Relaxed structures: P-3m1 La2O3(01-11) on P-3m1 Ac2O3(01-11)

1 cell of La2O3(01-11) on 1 of Ac2O3(01-11), with [2-1-10] along [2-1-10]; the film is strained by +4.1% and +3.3% in the plane and −4.2% along its normal. The learned potential PET-MAD placed the film on the substrate, for up to three pairs of terminations. DFT then relaxed up to 6 Å on each side of the interface, with the rest of the substrate held and the rest of the film rigid, and the same atoms of each slab alone.

The slab of P-3m1 Ac2O3(01-11) alone (12 Ac and 18 O atoms), relaxed in r2SCAN+rVV10:
30
Lattice="4.0848 0 0 2.0424 7.1956 0 0 0 30.24" pbc="T T F"
O 4.081 4.581 6.748
Ac 2.042 3.412 7.229
O 4.065 1.351 7.733
Ac 4.08 6.706 7.82
O 2.039 5.561 8.501
O 2.04 2.886 9.582
Ac 4.08 1.675 10.229
O 4.077 6.937 10.49
Ac 2.041 5.022 10.841
O 4.085 3.861 11.465
O 4.085 1.118 12.624
Ac 4.085 7.13 13.31
O 2.042 5.217 13.585
Ac 4.085 3.305 13.859
O 2.042 2.121 14.545
O 4.085 6.574 15.705
Ac 2.042 5.39 16.391
O 4.085 3.478 16.665
Ac 2.042 1.566 16.94
O 4.085 0.382 17.626
O 2.042 4.787 18.765
Ac 4.085 3.617 19.462
O 2.043 1.723 19.866
Ac 2.043 6.977 20.053
O 4.085 5.765 20.718
O 4.085 3.097 21.839
Ac 2.043 1.926 22.515
O 4.083 0.104 22.631
Ac 4.087 5.225 23.084
O 2.044 4.06 23.673

The strained slab of P-3m1 La2O3(01-11) alone (14 La and 21 O atoms), relaxed in r2SCAN+rVV10:
35
Lattice="4.0848 0 0 2.0424 7.1956 0 0 0 32" pbc="T T F"
O 1.924 1.427 6.681
La 3.92 0.394 7.187
O 4.511 5.467 7.619
La 1.913 3.544 7.804
O 3.987 2.502 8.366
O 2.111 7.027 9.44
La 4.151 5.896 9.972
O 1.943 3.879 10.262
La 4.122 1.931 10.658
O 2.083 0.848 11.209
O 4.094 5.3 12.291
La 2.052 4.212 12.836
O 4.093 2.229 13.163
La 2.053 0.235 13.492
O 2.052 6.347 14.037
O 2.052 3.586 15.133
La 4.095 2.498 15.678
O 2.051 0.515 16.004
La 2.053 5.717 16.334
O 4.095 4.633 16.878
O 4.094 1.872 17.974
La 2.052 0.783 18.519
O 2.051 5.996 18.846
La 4.095 4.003 19.175
O 2.052 2.919 19.719
O 2.054 0.192 20.803
La 2.053 6.308 21.337
O 4.085 4.344 21.738
La 2.053 2.336 22.035
O 4.097 1.218 22.586
O 2.042 5.782 23.616
La 4.08 4.644 24.157
O 2.098 2.913 24.331
La 4.074 0.599 24.818
O 4.08 6.771 25.287
